Relaxed structures: Fm-3m HfC(100) on Pnnm CuSe2(010)

10 cells of HfC(100) on 6 of CuSe2(010), with [01-3] along [001]; the film is strained by +2.5% and +2.1% in the plane and −0.6% along its normal. The learned potential PET-MAD placed the film on the substrate, for up to three pairs of terminations. DFT then relaxed up to 6 Å on each side of the interface, with the rest of the substrate held and the rest of the film rigid, and the same atoms of each slab alone.

The interface (50 C, 24 Cu, 50 Hf and 48 Se atoms), relaxed in r2SCAN+rVV10:
172
Lattice="7.4743 0 0 0 15.018 0 0 0 35.84" pbc="T T F"
Se 3.728 3.913 6.675
Se 7.465 3.913 6.675
Se 3.728 8.919 6.675
Se 7.465 8.919 6.675
Se 3.728 13.925 6.675
Se 7.465 13.925 6.675
Cu 1.86 2.552 7.587
Cu 5.598 2.552 7.587
Cu 1.86 7.558 7.587
Cu 5.598 7.558 7.587
Cu 1.86 12.564 7.587
Cu 5.598 12.564 7.587
Se 3.731 0.889 7.949
Se 7.468 0.889 7.949
Se 3.731 5.895 7.949
Se 7.468 5.895 7.949
Se 3.731 10.901 7.949
Se 7.468 10.901 7.949
Se 1.863 3.469 9.868
Se 5.6 3.469 9.868
Se 1.863 8.475 9.868
Se 5.6 8.475 9.868
Se 1.863 13.481 9.868
Se 5.6 13.481 9.868
Cu 3.731 0.02 10.5
Cu 7.468 0.02 10.5
Cu 3.731 5.026 10.5
Cu 7.468 5.026 10.5
Cu 3.731 10.032 10.5
Cu 7.468 10.032 10.5
Se 1.865 1.563 11.23
Se 5.602 1.563 11.23
Se 1.865 6.569 11.23
Se 5.602 6.569 11.23
Se 1.865 11.575 11.23
Se 5.602 11.575 11.23
Se 0.035 4.062 12.86
Se 3.805 9.063 12.942
Se 7.403 9.109 12.949
Se 3.746 14.054 12.935
Se 7.404 14.053 12.938
Se 3.647 4.058 12.953
Cu 5.58 2.527 13.498
Cu 5.577 12.452 13.512
Cu 1.831 12.507 13.568
Cu 5.614 7.46 13.668
Cu 1.887 7.606 13.663
Cu 1.852 2.474 13.809
Se 0.065 5.952 14.239
Se 3.741 10.978 14.327
Se 3.783 0.901 14.39
Se 7.428 0.905 14.363
Se 3.7 5.932 14.376
Se 7.425 10.993 14.361
Se 5.6 3.228 15.796
Se 1.828 8.402 16.018
Se 1.889 13.071 15.974
Cu 3.847 14.264 16.051
Cu 0.013 4.632 16.24
Se 5.63 8.1 16.159
Se 1.906 3.275 16.279
Cu 3.776 9.714 16.414
Cu 0.209 14.64 16.362
Cu 3.974 4.792 16.604
Cu 7.404 9.752 16.572
Se 5.716 13.629 17.211
Se 6.025 6.093 17.486
Se 5.51 11.064 17.488
Se 1.015 1.376 17.819
Se 2.716 6.264 18.189
Se 1.789 10.947 18.214
Se 4.736 1.794 18.254
Hf 2.592 0.837 20.031
Hf 7.094 2.394 20.02
Hf 4.126 11.395 20.02
Hf 5.593 14.336 20.035
C 0.354 0.076 20.057
C 1.854 3.194 20.105
Hf 4.059 3.878 20.067
C 6.359 4.578 20.056
Hf 1.031 5.319 20.078
C 3.366 6.103 20.073
Hf 5.638 6.949 20.062
C 0.314 7.694 20.081
Hf 2.589 8.375 20.077
C 4.832 9.106 20.061
Hf 7.049 9.889 20.057
C 1.863 10.593 20.144
C 6.375 12.165 20.126
Hf 1.094 12.927 20.092
C 3.353 13.646 20.054
C 4.84 1.583 20.18
Hf 0.354 0.141 22.325
C 2.582 0.872 22.314
Hf 4.84 1.612 22.318
C 7.087 2.356 22.31
Hf 1.835 3.1 22.329
C 4.091 3.88 22.298
Hf 6.315 4.633 22.325
C 1.087 5.39 22.318
Hf 3.329 6.13 22.312
C 5.585 6.868 22.313
Hf 0.349 7.62 22.329
C 2.596 8.37 22.293
Hf 4.837 9.147 22.331
C 7.067 9.893 22.307
Hf 1.847 10.648 22.32
C 4.099 11.378 22.302
Hf 6.321 12.132 22.335
C 1.117 12.881 22.313
Hf 3.348 13.634 22.326
C 5.584 14.38 22.314
C 0.351 0.121 24.616
Hf 2.593 0.87 24.616
C 4.835 1.623 24.616
Hf 7.077 2.372 24.616
C 1.845 3.124 24.616
Hf 4.088 3.874 24.616
C 6.33 4.626 24.616
Hf 1.098 5.375 24.616
C 3.34 6.128 24.616
Hf 5.582 6.877 24.616
C 0.351 7.63 24.616
Hf 2.593 8.379 24.616
C 4.835 9.132 24.616
Hf 7.077 9.881 24.616
C 1.845 10.633 24.616
Hf 4.088 11.383 24.616
C 6.33 12.135 24.616
Hf 1.098 12.884 24.616
C 3.34 13.637 24.616
Hf 5.582 14.386 24.616
Hf 0.352 0.121 26.883
C 2.59 0.87 26.93
Hf 4.836 1.623 26.883
C 7.075 2.372 26.93
Hf 1.847 3.125 26.883
C 4.085 3.874 26.93
Hf 6.331 4.627 26.883
C 1.095 5.375 26.93
Hf 3.341 6.129 26.883
C 5.58 6.877 26.93
Hf 0.352 7.63 26.883
C 2.59 8.379 26.93
Hf 4.836 9.132 26.883
C 7.075 9.881 26.93
Hf 1.847 10.634 26.883
C 4.085 11.383 26.93
Hf 6.331 12.136 26.883
C 1.095 12.885 26.93
Hf 3.341 13.638 26.883
C 5.58 14.386 26.93
Hf 2.592 0.871 29.121
Hf 7.076 2.373 29.121
Hf 4.087 3.875 29.121
Hf 1.097 5.377 29.121
Hf 5.582 6.878 29.121
Hf 2.592 8.38 29.121
Hf 7.076 9.882 29.121
Hf 4.087 11.384 29.121
Hf 1.097 12.886 29.121
Hf 5.582 14.387 29.121
C 0.349 0.119 29.193
C 4.834 1.621 29.193
C 1.844 3.123 29.193
C 6.329 4.625 29.193
C 3.339 6.127 29.193
C 0.349 7.628 29.193
C 4.834 9.13 29.193
C 1.844 10.632 29.193
C 6.329 12.134 29.193
C 3.339 13.635 29.193

The strained slab of Fm-3m HfC(100) alone (50 C and 50 Hf atoms), relaxed in r2SCAN+rVV10:
100
Lattice="7.4743 0 0 0 15.018 0 0 0 22.4" pbc="T T F"
C 0.35 0.102 6.626
C 4.835 1.604 6.626
C 1.845 3.106 6.626
C 6.33 4.608 6.626
C 3.34 6.109 6.626
C 0.35 7.611 6.626
C 4.835 9.113 6.626
C 1.845 10.615 6.626
C 6.33 12.117 6.626
C 3.34 13.618 6.626
Hf 2.593 0.853 6.69
Hf 7.078 2.355 6.69
Hf 4.088 3.857 6.69
Hf 1.099 5.359 6.69
Hf 5.583 6.861 6.69
Hf 2.593 8.363 6.69
Hf 7.078 9.864 6.69
Hf 4.088 11.366 6.69
Hf 1.099 12.868 6.69
Hf 5.583 14.37 6.69
Hf 0.351 0.102 8.915
C 2.593 0.853 8.889
Hf 4.836 1.604 8.915
C 7.078 2.355 8.889
Hf 1.846 3.106 8.915
C 4.088 3.857 8.889
Hf 6.331 4.608 8.915
C 1.098 5.359 8.889
Hf 3.341 6.11 8.915
C 5.583 6.861 8.889
Hf 0.351 7.611 8.915
C 2.593 8.362 8.889
Hf 4.836 9.113 8.915
C 7.078 9.864 8.889
Hf 1.846 10.615 8.915
C 4.088 11.366 8.889
Hf 6.331 12.117 8.915
C 1.098 12.868 8.889
Hf 3.341 13.619 8.915
C 5.583 14.37 8.889
C 0.351 0.104 11.2
Hf 2.594 0.853 11.201
C 4.836 1.605 11.2
Hf 7.078 2.355 11.201
C 1.846 3.107 11.2
Hf 4.088 3.856 11.201
C 6.331 4.609 11.2
Hf 1.099 5.358 11.201
C 3.341 6.111 11.2
Hf 5.583 6.86 11.201
C 0.351 7.613 11.2
Hf 2.594 8.362 11.201
C 4.836 9.114 11.2
Hf 7.078 9.864 11.201
C 1.846 10.616 11.2
Hf 4.088 11.365 11.201
C 6.331 12.118 11.2
Hf 1.099 12.867 11.201
C 3.341 13.62 11.2
Hf 5.583 14.369 11.201
Hf 0.353 0.104 13.468
C 2.591 0.853 13.514
Hf 4.837 1.606 13.468
C 7.075 2.355 13.514
Hf 1.847 3.108 13.468
C 4.086 3.857 13.514
Hf 6.332 4.609 13.468
C 1.096 5.358 13.514
Hf 3.342 6.111 13.468
C 5.581 6.86 13.514
Hf 0.353 7.613 13.468
C 2.591 8.362 13.514
Hf 4.837 9.115 13.468
C 7.075 9.864 13.514
Hf 1.847 10.617 13.468
C 4.086 11.366 13.514
Hf 6.332 12.119 13.468
C 1.096 12.867 13.514
Hf 3.342 13.62 13.468
C 5.581 14.369 13.514
Hf 2.593 0.854 15.705
Hf 7.077 2.356 15.705
Hf 4.088 3.858 15.705
Hf 1.098 5.359 15.705
Hf 5.582 6.861 15.705
Hf 2.593 8.363 15.705
Hf 7.077 9.865 15.705
Hf 4.088 11.367 15.705
Hf 1.098 12.868 15.705
Hf 5.582 14.37 15.705
C 0.35 0.102 15.777
C 4.834 1.604 15.777
C 1.845 3.106 15.777
C 6.329 4.607 15.777
C 3.34 6.109 15.777
C 0.35 7.611 15.777
C 4.834 9.113 15.777
C 1.845 10.615 15.777
C 6.329 12.117 15.777
C 3.34 13.618 15.777
